Relaxed point defects in Al5LiTe2Sb4 (C2)

Each is one defect in a periodic cell, named by the atoms that it adds and removes. Nearby atoms may have rearranged, and its site needn't be the most stable one. Unless it was free, the lattice is the bulk crystal's, which may come from another functional.

One Te vacancy (Al20Li4Sb16Te7, charge +2), relaxed in r2SCAN+rVV10:
47
Lattice="-3.0769 9.2005 0 -12.3077 0 0.0001 -0.013 0 12.3808" pbc="T T T"
Sb -10.962 7.684 1.366
Te -4.595 1.477 1.543
Sb -4.665 7.582 1.457
Te -10.86 1.598 1.568
Te -1.601 4.559 1.619
Al -12.348 9.188 3.048
Al -3.043 6.22 3.052
Al -6.018 9.128 3.09
Al -12.393 3.129 3.166
Al -9.618 6.619 3.328
Al -5.795 2.728 3.488
Sb -10.757 4.637 4.628
Sb -13.834 7.68 4.649
Sb -7.628 7.678 4.647
Sb -7.77 1.532 4.651
Sb -1.548 1.547 4.676
Sb -4.557 4.687 4.656
Al -9.213 3.147 6.211
Al -3.043 3.098 6.219
Al -12.326 6.148 6.214
Al -6.171 6.108 6.24
Al -15.38 9.194 6.189
Al -9.225 9.194 6.202
Sb -4.582 1.529 7.707
Sb -10.74 1.552 7.684
Sb -10.784 7.695 7.728
Sb -4.625 7.677 7.722
Sb -7.718 4.637 7.785
Sb -1.563 4.645 7.773
Al -12.255 3.093 9.19
Al -6.078 3.106 9.189
Al -9.235 6.234 9.294
Al -3.063 6.236 9.312
Al -6.199 9.139 9.292
Al -12.354 9.193 9.276
Te -10.765 4.617 10.719
Te -4.568 4.563 10.738
Te -1.498 1.547 10.78
Te -7.619 1.59 10.8
Sb -7.659 7.623 10.919
Sb -13.774 7.667 10.892
Li -9.35 3.018 12.244
Li -3.062 3.073 12.35
Li -12.391 5.923 12.34
Li -6.158 5.963 12.328
Al -9.265 9.114 12.343
Al -3.107 9.107 12.339

One Te vacancy (Al20Li4Sb16Te7, charge -2), relaxed in r2SCAN+rVV10:
47
Lattice="-3.0769 9.2005 0 -12.3077 0 0.0001 -0.013 0 12.3808" pbc="T T T"
Li -5.973 6.197 0.077
Li -9.424 2.905 0.162
Al -11.502 0.504 1.275
Sb -10.766 7.522 1.419
Sb -4.384 7.946 1.535
Te -4.654 1.495 1.569
Te -7.67 4.55 1.566
Te -1.715 4.612 1.556
Al -12.352 2.831 2.636
Al -12.467 9.06 2.79
Al -9.237 6.133 3.059
Al -3.145 6.2 3.119
Al -6.24 3.005 3.151
Al -6.087 9.144 3.171
Sb -10.853 4.471 4.407
Sb -7.845 1.405 4.511
Sb -1.517 1.614 4.622
Sb -4.661 4.581 4.628
Sb -13.812 7.6 4.653
Sb -7.709 7.629 4.666
Al -9.286 3.049 6.048
Al -12.295 6.023 6.127
Al -15.38 9.178 6.127
Al -9.318 9.186 6.134
Al -3.056 3.157 6.215
Al -6.168 6.112 6.219
Sb -4.646 1.541 7.649
Sb -10.769 1.539 7.675
Sb -7.795 4.592 7.693
Sb -10.829 7.63 7.711
Sb -4.635 7.698 7.716
Sb -13.893 4.724 7.828
Al -12.366 3.034 9.202
Al -6.115 3.144 9.176
Al -3.137 0.023 9.253
Al -9.262 6.174 9.305
Al -12.394 9.164 9.313
Al -3.016 6.453 9.459
Te -1.492 1.461 10.742
Te -10.775 4.498 10.749
Te -4.596 4.656 10.712
Te -7.64 1.575 10.814
Sb -7.63 7.623 10.849
Sb -13.834 8 11.173
Li -3.09 3.024 12.242
Li -12.406 6.01 12.281
Al -9.238 9.06 12.348

One Te vacancy (Al20Li4Sb16Te7, charge -1, atomic moments summing to 0.5 μB), loosely relaxed in r2SCAN+rVV10:
47
Lattice="-3.0769 9.2005 0 -12.3077 0 0.0001 -0.013 0 12.3808" pbc="T T T"
Li -9.376 2.991 0.107
Li -5.902 6.173 0.069
Sb -10.813 7.552 1.37
Te -4.652 1.497 1.54
Te -7.654 4.583 1.552
Te -1.748 4.634 1.555
Sb -4.363 7.992 1.56
Al -11.587 0.665 1.761
Al -12.42 2.976 2.801
Al -12.409 9.072 2.858
Al -9.265 6.155 3.007
Al -6.223 3.021 3.122
Al -3.156 6.22 3.142
Al -6.117 9.149 3.167
Sb -10.832 4.528 4.437
Sb -7.797 1.429 4.52
Sb -4.665 4.579 4.624
Sb -7.741 7.62 4.634
Sb -1.567 1.6 4.661
Sb -13.803 7.597 4.672
Al -9.252 3.073 6.025
Al -9.298 9.181 6.136
Al -3.079 9.172 6.123
Al -3.096 3.136 6.224
Al -12.281 6.032 6.151
Al -6.202 6.096 6.184
Sb -10.75 1.56 7.606
Sb -4.633 1.511 7.678
Sb -7.783 4.583 7.707
Sb -10.802 7.624 7.714
Sb -4.644 7.655 7.673
Sb -1.566 4.658 7.792
Al -12.306 3.026 9.175
Al -6.124 3.103 9.184
Al -12.401 9.175 9.217
Al -6.181 9.166 9.246
Al -9.24 6.174 9.315
Al -3.059 6.3 9.344
Te -1.292 1.304 10.719
Te -4.54 4.543 10.73
Te -7.674 1.54 10.794
Te -10.835 4.562 10.755
Sb -7.599 7.602 10.872
Sb -14.079 8.085 10.965
Li -2.971 2.901 12.259
Li -12.525 6.077 12.256
Al -9.232 9.064 12.327

One Te vacancy (Al20Li4Sb16Te7, charge -3, atomic moments summing to 0.3 μB), loosely relaxed in r2SCAN+rVV10:
47
Lattice="-3.0769 9.2005 0 -12.3077 0 0.0001 -0.013 0 12.3808" pbc="T T T"
Li -5.951 6.219 0.109
Li -9.514 2.801 0.177
Al -11.516 0.728 1.113
Sb -10.823 7.564 1.441
Te -7.712 4.535 1.543
Sb -4.319 8.014 1.507
Te -4.662 1.502 1.572
Te -1.671 4.596 1.611
Al -12.312 2.791 2.748
Al -12.555 9.193 2.749
Al -9.269 6.143 3.043
Al -6.249 3.034 3.15
Al -3.118 6.233 3.093
Al -6.06 9.139 3.147
Sb -7.841 1.426 4.516
Sb -10.847 4.498 4.451
Sb -4.65 4.609 4.615
Sb -13.805 7.64 4.64
Sb -7.702 7.625 4.631
Sb -1.569 1.593 4.672
Al -9.282 3.058 6.069
Al -12.301 6.046 6.123
Al -9.302 9.189 6.115
Al -3.088 9.169 6.142
Al -3.097 3.118 6.211
Al -6.168 6.123 6.212
Sb -10.753 1.516 7.681
Sb -4.657 1.52 7.685
Sb -7.773 4.588 7.704
Sb -10.795 7.629 7.692
Sb -4.622 7.668 7.738
Sb -1.576 4.659 7.777
Al -12.337 3.025 9.209
Al -6.135 3.111 9.212
Al -3.097 0.027 9.288
Al -9.244 6.177 9.305
Al -12.397 9.089 9.295
Al -2.97 6.35 9.404
Te -10.743 4.491 10.749
Te -4.606 4.633 10.722
Te -7.675 1.549 10.827
Te -1.442 1.474 10.804
Sb -7.623 7.63 10.869
Sb -13.887 7.908 11.068
Li -3.071 3.047 12.281
Li -12.413 6.005 12.267
Al -9.258 9.054 12.36

One Sb vacancy (Al20Li4Sb15Te8, charge +3), relaxed in r2SCAN+rVV10:
47
Lattice="-3.0769 9.2005 0 -12.3077 0 0.0001 -0.013 0 12.3808" pbc="T T T"
Li -3.048 3.121 0.016
Li -6.108 5.922 0.042
Li -12.118 6.101 0.067
Sb -4.694 7.625 1.414
Te -4.701 1.496 1.549
Te -10.919 1.604 1.529
Te -7.749 4.525 1.604
Te -13.824 4.699 1.572
Al -3.152 6.201 3.016
Al -6.074 9.125 3.036
Al -12.464 3.135 3.136
Al -6.206 3.064 3.139
Al -9.687 0.32 3.457
Al -8.884 5.778 3.528
Sb -1.611 1.54 4.634
Sb -4.61 4.603 4.586
Sb -7.704 1.503 4.664
Sb -10.85 4.569 4.697
Sb -13.933 7.589 4.696
Sb -7.646 7.73 4.671
Al -0.06 0.022 6.205
Al -9.246 3.056 6.234
Al -3.093 3.101 6.176
Al -6.1 6.133 6.188
Al -9.255 9.159 6.23
Al -12.32 6.153 6.261
Sb -10.785 1.527 7.736
Sb -4.601 1.525 7.688
Sb -7.722 4.656 7.691
Sb -1.587 4.629 7.751
Sb -10.801 7.686 7.756
Sb -4.589 7.652 7.766
Al -6.07 3.172 9.118
Al -12.293 3.111 9.215
Al -9.259 6.174 9.252
Al -12.39 9.152 9.277
Al -6.183 9.155 9.253
Al -3.012 6.207 9.362
Te -7.684 1.655 10.719
Te -10.736 4.58 10.748
Te -4.586 4.576 10.738
Te -1.528 1.556 10.792
Sb -7.589 7.51 10.86
Sb -13.73 7.656 10.973
Al -5.793 0.285 11.846
Al -3.14 9.096 12.317
Li -9.281 3.064 12.375

One Sb vacancy (Al20Li4Sb15Te8, charge -3), loosely relaxed in r2SCAN+rVV10:
47
Lattice="-3.0769 9.2005 0 -12.3077 0 0.0001 -0.013 0 12.3808" pbc="T T T"
Li -6.189 5.889 0.011
Li -9.106 3.198 0.139
Al -9.262 9.105 0.058
Li -12.036 6.157 0.238
Te -4.637 1.638 1.443
Sb -4.636 7.612 1.378
Te -10.812 1.552 1.577
Te -13.815 4.599 1.61
Te -7.73 4.735 1.825
Sb -10.366 7.606 1.924
Al -6.316 8.968 2.958
Al -6.235 3.109 3.078
Al -3.114 6.184 3.054
Al -12.178 9.148 3.082
Al -12.371 3.09 3.255
Al -8.102 7.612 4.159
Sb -10.715 4.736 4.528
Sb -1.682 1.402 4.564
Sb -4.635 4.604 4.615
Sb -13.837 7.656 4.629
Sb -7.78 1.612 4.686
Al -6.502 6.192 5.817
Al -9.312 8.998 5.936
Al -3.143 3.008 6.137
Al -3.168 9.129 6.142
Al -9.397 3.126 6.15
Al -12.35 6.016 6.158
Sb -4.713 1.404 7.585
Sb -4.79 7.561 7.573
Sb -10.826 1.468 7.7
Sb -7.774 4.612 7.667
Sb -1.647 4.561 7.738
Sb -10.845 7.628 7.689
Al -6.185 3.025 9.084
Al -12.29 3.079 9.209
Al -3.165 6.202 9.232
Al -6.27 9.092 9.197
Al -9.243 6.192 9.264
Al -12.392 9.096 9.271
Te -4.661 4.519 10.647
Te -7.697 1.513 10.783
Te -1.512 1.479 10.768
Te -10.754 4.562 10.765
Sb -13.779 7.527 10.899
Sb -7.68 7.622 10.902
Li -3.037 3.147 12.309
Al -15.329 9.09 12.354

One Sb vacancy (Al20Li4Sb15Te8, charge +1), relaxed in r2SCAN+rVV10:
47
Lattice="-3.0769 9.2005 0 -12.3077 0 0.0001 -0.013 0 12.3808" pbc="T T T"
Li -3.054 3.146 0.036
Li -11.989 6.442 0.249
Al -9.662 9.077 0.226
Sb -4.674 7.608 1.423
Te -10.836 1.548 1.493
Te -4.736 1.467 1.541
Te -7.69 4.478 1.619
Te -13.723 4.712 1.562
Al -12.019 9.148 2.7
Al -3.033 6.254 3.031
Al -6.098 9.129 3.02
Al -12.376 3.064 3.098
Al -6.091 3.065 3.206
Al -8.876 5.761 3.484
Sb -13.691 7.757 4.471
Sb -7.7 1.491 4.572
Sb -1.591 1.529 4.616
Sb -4.535 4.677 4.619
Sb -10.825 4.543 4.691
Sb -7.648 7.707 4.677
Al -12.267 0.008 6.117
Al -9.208 3.021 6.198
Al -3.08 3.085 6.181
Al -6.104 6.129 6.228
Al -12.345 6.194 6.163
Al -9.282 9.188 6.19
Sb -10.779 1.54 7.736
Sb -4.62 1.519 7.699
Sb -7.723 4.625 7.742
Sb -1.588 4.657 7.714
Sb -10.813 7.684 7.731
Sb -4.622 7.715 7.766
Al -12.306 3.14 9.211
Al -6.11 3.092 9.203
Al -9.275 6.201 9.302
Al -3.064 6.203 9.326
Al -12.394 9.157 9.304
Al -6.315 9.143 9.365
Te -4.619 4.587 10.749
Te -7.731 1.594 10.804
Te -1.552 1.566 10.788
Te -10.858 4.688 10.772
Sb -13.782 7.62 10.951
Sb -7.885 7.66 11.038
Li -9.35 3.134 12.303
Li -6.23 6.024 12.341
Al -3.129 9.123 12.321

One Sb vacancy (Al20Li4Sb15Te8, charge -1), relaxed in r2SCAN+rVV10:
47
Lattice="-3.0769 9.2005 0 -12.3077 0 0.0001 -0.013 0 12.3808" pbc="T T T"
Li -3.249 3.001 0.05
Li -12.172 6.247 0.16
Al -9.676 8.292 1.176
Te -10.829 1.646 1.472
Sb -4.671 7.667 1.456
Te -7.578 4.461 1.592
Te -1.581 4.623 1.563
Te -4.853 1.27 1.657
Al -12.016 9.177 2.642
Al -9.037 6.293 2.839
Al -12.324 3.167 3.115
Al -3.074 6.255 3.063
Al -6.071 9.165 3.134
Al -6.139 3.045 3.23
Sb -10.667 4.753 4.461
Sb -13.705 7.771 4.462
Sb -7.736 1.485 4.616
Sb -1.509 1.594 4.646
Sb -4.56 4.657 4.651
Sb -7.612 7.643 4.678
Al -12.259 0.011 6.143
Al -9.252 3.149 6.09
Al -12.261 6.192 6.07
Al -3.05 3.105 6.203
Al -9.223 9.171 6.162
Al -6.119 6.137 6.256
Sb -4.619 1.546 7.702
Sb -10.758 1.602 7.68
Sb -13.841 4.71 7.686
Sb -7.762 4.657 7.733
Sb -10.806 7.695 7.711
Sb -4.655 7.746 7.799
Al -12.324 3.122 9.198
Al -6.187 3.101 9.184
Al -9.22 0.089 9.279
Al -9.297 6.215 9.335
Al -3.022 6.269 9.304
Al -6.426 9.114 9.436
Te -4.57 4.594 10.671
Te -7.547 1.506 10.76
Te -1.586 1.552 10.805
Te -10.839 4.608 10.783
Sb -13.74 7.728 10.905
Sb -7.979 7.615 11.153
Li -9.149 3.078 12.213
Li -6.151 6.012 12.311
Al -3.099 9.161 12.35

One Sb vacancy (Al20Li4Sb15Te8, charge +2, atomic moments summing to 0.2 μB), relaxed in r2SCAN+rVV10:
47
Lattice="-3.0769 9.2005 0 -12.3077 0 0.0001 -0.013 0 12.3808" pbc="T T T"
Li -3.019 3.158 0.014
Li -6.141 5.941 0.022
Li -12.013 6.291 0.178
Sb -4.69 7.62 1.424
Te -4.681 1.524 1.533
Te -10.897 1.575 1.527
Te -7.746 4.5 1.604
Te -13.766 4.738 1.569
Al -3.113 6.221 3.035
Al -6.088 9.142 3.029
Al -9.385 0.071 3.138
Al -12.436 3.112 3.12
Al -6.18 3.054 3.161
Al -8.912 5.798 3.481
Sb -7.722 1.494 4.627
Sb -1.609 1.546 4.631
Sb -4.6 4.628 4.592
Sb -10.847 4.566 4.691
Sb -13.882 7.657 4.658
Sb -7.657 7.728 4.661
Al -0.035 0.04 6.192
Al -9.234 3.049 6.209
Al -3.098 3.102 6.177
Al -6.11 6.142 6.193
Al -12.341 6.163 6.231
Al -9.273 9.177 6.208
Sb -10.776 1.546 7.742
Sb -4.612 1.523 7.69
Sb -7.717 4.642 7.7
Sb -1.591 4.633 7.747
Sb -10.806 7.682 7.745
Sb -4.61 7.684 7.763
Al -12.29 3.131 9.228
Al -6.087 3.138 9.151
Al -9.258 6.175 9.262
Al -3.04 6.209 9.345
Al -12.393 9.151 9.288
Al -6.225 9.163 9.29
Te -7.691 1.616 10.747
Te -4.596 4.576 10.739
Te -1.53 1.56 10.793
Te -10.781 4.638 10.774
Sb -7.654 7.542 10.894
Sb -13.753 7.634 10.962
Al -6.087 0.058 12.15
Li -9.313 3.058 12.344
Al -3.131 9.103 12.324

One Sb vacancy (Al20Li4Sb15Te8, charge -2, atomic moments summing to 0.3 μB), loosely relaxed in r2SCAN+rVV10:
47
Lattice="-3.0769 9.2005 0 -12.3077 0 0.0001 -0.013 0 12.3808" pbc="T T T"
Li -3.262 2.967 0.08
Li -12.057 6.31 0.172
Al -9.944 8.203 1.075
Sb -4.673 7.663 1.439
Te -10.806 1.615 1.525
Te -13.855 4.644 1.54
Te -4.953 1.231 1.631
Te -7.61 4.522 1.614
Al -9.166 6.345 2.835
Al -11.957 9.122 2.756
Al -3.069 6.254 3.05
Al -12.335 3.151 3.112
Al -6.133 9.159 3.091
Al -6.167 3.043 3.206
Sb -10.693 4.732 4.49
Sb -13.718 7.748 4.494
Sb -1.541 1.571 4.619
Sb -4.56 4.648 4.622
Sb -7.745 1.53 4.672
Sb -7.648 7.634 4.658
Al -12.252 0.01 6.118
Al -9.248 3.172 6.135
Al -12.268 6.181 6.099
Al -3.053 3.105 6.188
Al -6.117 6.145 6.221
Al -9.215 9.19 6.167
Sb -4.586 1.539 7.706
Sb -10.757 1.589 7.687
Sb -13.836 4.682 7.701
Sb -7.732 4.675 7.744
Sb -10.782 7.688 7.718
Sb -4.606 7.732 7.748
Al -12.289 3.123 9.217
Al -6.17 3.087 9.186
Al -9.212 0.07 9.285
Al -3.016 6.259 9.301
Al -9.218 6.257 9.356
Al -6.338 9.088 9.391
Te -4.558 4.582 10.681
Te -7.573 1.525 10.764
Te -1.548 1.56 10.81
Te -10.801 4.633 10.773
Sb -13.729 7.704 10.912
Sb -7.903 7.726 11.095
Li -9.159 3.093 12.265
Li -6.184 6.03 12.269
Al -15.377 9.164 12.365

One Li vacancy (Al20Li3Sb16Te8, charge -1), relaxed in r2SCAN+rVV10:
47
Lattice="-3.0769 9.2005 0 -12.3077 0 0.0001 -0.013 0 12.3808" pbc="T T T"
Li -3.083 3.081 0.003
Al -15.347 9.138 0.03
Li -6.219 5.949 0.057
Te -10.777 1.628 1.506
Sb -4.682 7.646 1.456
Sb -10.835 7.653 1.457
Te -4.694 1.561 1.583
Te -7.872 4.457 1.564
Te -1.571 4.591 1.629
Al -9.212 0.001 3.042
Al -9.234 6.187 3.027
Al -12.34 3.081 3.142
Al -6.264 3.146 3.141
Al -3.094 6.23 3.072
Al -6.123 9.163 3.083
Sb -4.61 4.644 4.615
Sb -10.767 4.65 4.625
Sb -13.832 7.697 4.635
Sb -7.691 7.661 4.632
Sb -7.728 1.542 4.666
Sb -1.573 1.547 4.66
Al -12.311 0.002 6.185
Al -9.244 3.111 6.189
Al -3.087 3.116 6.192
Al -6.161 6.139 6.193
Al -12.314 6.159 6.197
Al -9.243 9.181 6.183
Sb -10.76 1.543 7.72
Sb -4.612 1.54 7.714
Sb -4.63 7.685 7.731
Sb -7.723 4.642 7.755
Sb -1.562 4.647 7.765
Sb -10.784 7.683 7.765
Al -12.218 3.147 9.242
Al -6.15 3.075 9.234
Al -9.257 0.002 9.331
Al -9.253 6.182 9.346
Al -3.072 6.229 9.32
Al -6.207 9.166 9.293
Te -4.612 4.589 10.746
Te -1.479 1.555 10.804
Te -10.6 4.449 10.816
Te -7.716 1.633 10.881
Sb -13.778 7.638 10.923
Sb -7.652 7.651 10.911
Li -12.253 5.937 12.336
Al -9.281 9.147 12.335

One Al vacancy (Al19Li4Sb16Te8, charge -3), relaxed in r2SCAN+rVV10:
47
Lattice="-3.0769 9.2005 0 -12.3077 0 0.0001 -0.013 0 12.3808" pbc="T T T"
Li -9.239 3.078 0.001
Li -3.084 3.061 0.019
Li -6.156 5.99 0.001
Al -15.355 9.122 0.009
Sb -10.824 7.639 1.478
Sb -4.665 7.648 1.479
Te -4.688 1.541 1.583
Te -10.825 1.55 1.625
Te -1.589 4.566 1.647
Te -7.724 4.577 1.659
Al -3.086 6.22 3.108
Al -6.115 9.161 3.116
Al -9.069 0.004 3.185
Al -9.33 6.155 3.151
Al -6.291 3.013 3.257
Al -12.293 3.204 3.269
Sb -4.633 4.631 4.631
Sb -1.542 1.544 4.677
Sb -13.82 7.686 4.669
Sb -7.686 7.657 4.657
Sb -10.571 4.476 4.809
Sb -7.899 1.708 4.856
Al -6.234 0.041 6.09
Al -12.239 6.074 6.115
Al -3.089 3.103 6.195
Al -12.258 0.029 6.267
Al -6.219 6.085 6.266
Sb -10.623 1.673 7.527
Sb -7.88 4.502 7.569
Sb -4.646 1.545 7.704
Sb -13.847 4.628 7.749
Sb -10.795 7.684 7.714
Sb -4.641 7.676 7.725
Al -12.202 3 9.12
Al -6.184 3.216 9.118
Al -9.387 0.005 9.179
Al -9.154 6.17 9.196
Al -3.063 6.217 9.301
Al -6.224 9.17 9.276
Te -10.744 4.57 10.685
Te -4.571 4.566 10.743
Te -1.495 1.545 10.817
Te -7.663 1.562 10.755
Sb -13.776 7.639 10.904
Sb -7.664 7.64 10.887
Al -9.272 9.119 12.348
Li -12.3 5.965 12.378

One Al vacancy (Al19Li4Sb16Te8, charge -2, atomic moments summing to 0.5 μB), relaxed in r2SCAN+rVV10:
47
Lattice="-3.0769 9.2005 0 -12.3077 0 0.0001 -0.013 0 12.3808" pbc="T T T"
Li -3.084 3.036 0.009
Li -9.23 3.074 0.012
Al -3.055 9.133 -0.001
Sb -10.829 7.642 1.474
Sb -4.68 7.658 1.467
Te -10.834 1.553 1.608
Te -4.743 1.572 1.638
Te -1.592 4.559 1.634
Te -7.743 4.596 1.667
Al -9.338 6.176 3.148
Al -3.114 6.197 3.073
Al -12.213 9.171 3.143
Al -6.128 9.17 3.1
Al -12.299 3.196 3.249
Al -6.359 3.065 3.299
Sb -4.648 4.633 4.643
Sb -13.822 7.62 4.635
Sb -7.707 7.688 4.648
Sb -1.558 1.553 4.66
Sb -10.574 4.474 4.79
Sb -7.962 1.622 4.865
Al -6.232 0.035 6.137
Al -12.229 6.07 6.123
Al -3.095 3.099 6.194
Al -6.237 6.11 6.238
Al -15.345 9.189 6.16
Sb -10.618 1.552 7.57
Sb -7.874 4.527 7.626
Sb -4.638 1.551 7.711
Sb -13.851 4.635 7.728
Sb -10.765 7.65 7.724
Sb -4.633 7.686 7.718
Al -12.153 3.098 9.105
Al -6.17 3.198 9.141
Al -9.129 6.202 9.246
Al -12.356 9.16 9.233
Al -3.06 6.215 9.291
Al -6.203 9.192 9.272
Te -10.713 4.594 10.715
Te -4.565 4.571 10.736
Te -7.643 1.56 10.784
Te -1.437 1.571 10.761
Sb -13.789 7.65 10.891
Sb -7.622 7.668 10.903
Li -12.319 5.979 12.376
Li -6.16 5.985 12.378
Al -9.249 9.12 12.373

One interstitial Te atom (Al20Li4Sb16Te9, charge -2), loosely relaxed in r2SCAN+rVV10:
49
Lattice="-3.0769 9.2005 0 -12.3077 0 0.0001 -0.013 0 12.3808" pbc="T T T"
Li -12.21 5.85 0.037
Li -2.891 2.995 0.051
Li -6.139 5.925 0.12
Al -9.182 9.092 0.053
Sb -10.78 7.601 1.539
Te -4.61 1.533 1.635
Sb -4.659 7.612 1.553
Te -7.734 4.537 1.757
Te -13.843 4.597 1.79
Te -11.174 0.965 2.801
Al -6.103 3.104 3.223
Al -9.204 6.227 3.185
Al -3.003 6.276 3.206
Al -6.031 9.173 3.195
Al -12.048 9.016 3.383
Al -12.363 3.169 3.469
Sb -7.636 1.62 4.726
Sb -4.486 4.61 4.681
Sb -7.616 7.679 4.724
Sb -10.675 4.681 4.817
Sb -1.637 1.578 4.91
Sb -13.693 7.517 4.94
Al -6.158 0.032 6.154
Al -6.063 6.072 6.19
Al -9.192 3.08 6.326
Al -15.307 9.199 6.262
Al -3.109 3.113 6.438
Al -12.262 5.956 6.518
Sb -4.565 7.577 7.742
Sb -10.765 7.786 7.72
Sb -4.71 1.5 7.763
Sb -7.612 4.642 7.792
Sb -10.746 1.567 7.87
Sb -13.776 4.444 8.08
Al -6.363 8.942 9.135
Al -9.033 6.447 9.156
Al -6.105 3.067 9.333
Al -3.034 6.148 9.404
Al -12.376 9.123 9.379
Al -12.168 2.935 9.702
Te -10.583 4.992 10.49
Te -1.9 1.268 10.602
Te -7.649 1.53 10.911
Te -4.561 4.515 10.878
Sb -13.807 7.59 11.017
Sb -7.587 7.587 10.989
Li -9.104 3.444 12.131
Te -11.469 2.321 12.211
Al -3.277 9.141 12.216

One interstitial Te atom (Al20Li4Sb16Te9, charge -1, atomic moments summing to 0.5 μB), loosely relaxed in r2SCAN+rVV10:
49
Lattice="-3.0769 9.2005 0 -12.3077 0 0.0001 -0.013 0 12.3808" pbc="T T T"
Li -2.954 3.023 0.099
Li -12.249 5.88 0.102
Li -6.15 5.918 0.106
Al -9.185 9.091 0.075
Sb -4.661 7.614 1.502
Sb -10.784 7.602 1.559
Te -4.627 1.525 1.662
Te -7.728 4.542 1.761
Te -1.528 4.556 1.81
Te -11.134 0.972 2.603
Al -6.118 3.11 3.238
Al -9.2 6.216 3.188
Al -3.025 6.273 3.168
Al -6.029 9.148 3.175
Al -12.02 9.036 3.391
Al -12.367 3.138 3.497
Sb -4.497 4.627 4.677
Sb -7.616 7.673 4.723
Sb -7.645 1.632 4.763
Sb -10.685 4.676 4.811
Sb -1.623 1.531 4.902
Sb -13.752 7.588 4.895
Al -6.143 0.029 6.166
Al -6.084 6.073 6.208
Al -15.353 9.181 6.344
Al -9.218 3.085 6.351
Al -3.098 3.109 6.384
Al -12.285 6.019 6.454
Sb -4.67 1.504 7.75
Sb -10.757 7.775 7.722
Sb -7.624 4.625 7.811
Sb -4.594 7.568 7.791
Sb -10.743 1.538 7.899
Sb -13.792 4.476 7.999
Al -9.067 6.397 9.174
Al -6.346 8.991 9.189
Al -6.08 3.054 9.318
Al -3.033 6.127 9.402
Al -12.343 9.11 9.395
Al -12.206 2.963 9.621
Te -10.68 4.963 10.541
Te -1.857 1.349 10.663
Te -7.616 1.52 10.898
Te -4.567 4.516 10.874
Sb -13.792 7.566 10.999
Sb -7.609 7.585 10.991
Li -9.001 3.486 12.079
Al -3.248 9.116 12.173
Te -11.307 2.276 12.298

One interstitial Sb atom (Al20Li4Sb17Te8, charge +1), relaxed in r2SCAN+rVV10:
49
Lattice="-3.0769 9.2005 0 -12.3077 0 0.0001 -0.013 0 12.3808" pbc="T T T"
Li -9.247 3.158 0.015
Li -6.1 5.977 0.049
Al -15.114 8.997 0.302
Sb -13.093 6.915 0.746
Sb -4.685 7.646 1.52
Sb -10.641 7.924 1.639
Te -4.725 1.493 1.715
Te -10.751 1.661 1.691
Te -7.689 4.58 1.659
Te -2.067 4.059 1.968
Al -9.195 6.17 3.118
Al -3.112 6.244 3.126
Al -9.162 0.116 3.242
Al -6.073 9.152 3.171
Al -12.371 3.057 3.299
Al -6.177 3.171 3.277
Sb -10.758 4.67 4.651
Sb -13.784 7.675 4.662
Sb -7.671 7.678 4.693
Sb -1.521 1.468 4.797
Sb -7.652 1.626 4.802
Sb -4.602 4.698 4.762
Al -6.074 0.033 6.24
Al -3.048 3.103 6.223
Al -9.206 3.188 6.239
Al -12.268 6.175 6.235
Al -6.176 6.158 6.301
Al -15.326 9.138 6.266
Sb -10.677 1.555 7.703
Sb -10.678 7.682 7.74
Sb -4.508 1.54 7.788
Sb -13.769 4.586 7.755
Sb -4.597 7.685 7.82
Sb -7.71 4.666 7.867
Al -9.053 0.098 9.205
Al -12.151 3.079 9.242
Al -6.019 3.14 9.229
Al -3.023 6.119 9.241
Al -3.004 0.036 9.402
Al -9.183 6.27 9.399
Sb -13.899 7.944 10.595
Te -4.488 4.595 10.816
Te -10.776 4.68 10.81
Te -1.325 1.576 10.918
Te -7.593 1.654 10.854
Sb -7.544 7.67 10.965
Li -13.341 4.592 11.802
Al -6.075 0.003 12.31
Li -3.273 2.753 12.302

One interstitial Sb atom (Al20Li4Sb17Te8, charge +3), loosely relaxed in r2SCAN+rVV10:
49
Lattice="-3.0769 9.2005 0 -12.3077 0 0.0001 -0.013 0 12.3808" pbc="T T T"
Li -6.207 5.898 0.029
Li -9.2 3.008 0.052
Sb -13.528 7.4 1.229
Sb -4.749 7.619 1.432
Te -10.861 1.58 1.585
Te -4.7 1.566 1.579
Sb -10.699 7.81 1.625
Te -7.777 4.545 1.652
Te -1.641 4.553 1.677
Al -6.154 9.168 3.071
Al -6.233 3.102 3.188
Al -9.223 6.116 3.161
Al -3.245 6.247 3.201
Al -9.183 0.108 3.264
Al -12.313 3.103 3.257
Sb -1.609 1.544 4.636
Sb -7.694 7.685 4.637
Sb -10.766 4.643 4.71
Sb -4.651 4.603 4.68
Sb -13.844 7.679 4.686
Sb -7.685 1.608 4.783
Al -0.035 0.015 6.176
Al -3.089 3.085 6.2
Al -12.321 6.152 6.241
Al -6.174 6.152 6.197
Al -9.222 9.176 6.209
Al -9.242 3.126 6.273
Sb -10.764 1.496 7.711
Sb -4.591 1.515 7.711
Sb -1.57 4.625 7.745
Sb -4.643 7.707 7.728
Sb -7.699 4.663 7.758
Sb -10.75 7.658 7.756
Al -12.255 3.095 9.162
Al -6.095 3.105 9.16
Al -3.163 6.115 9.245
Al -9.161 0.024 9.255
Al -9.147 6.237 9.313
Al -6.219 9.163 9.296
Te -10.547 4.417 10.631
Te -4.652 4.6 10.743
Te -7.636 1.593 10.804
Te -1.585 1.673 10.763
Sb -13.955 7.792 10.775
Sb -7.582 7.628 10.954
Li -12.05 5.821 12.085
Al -0.216 0.069 12.335
Li -3.195 3.109 12.342
Al -9.191 9.188 12.263
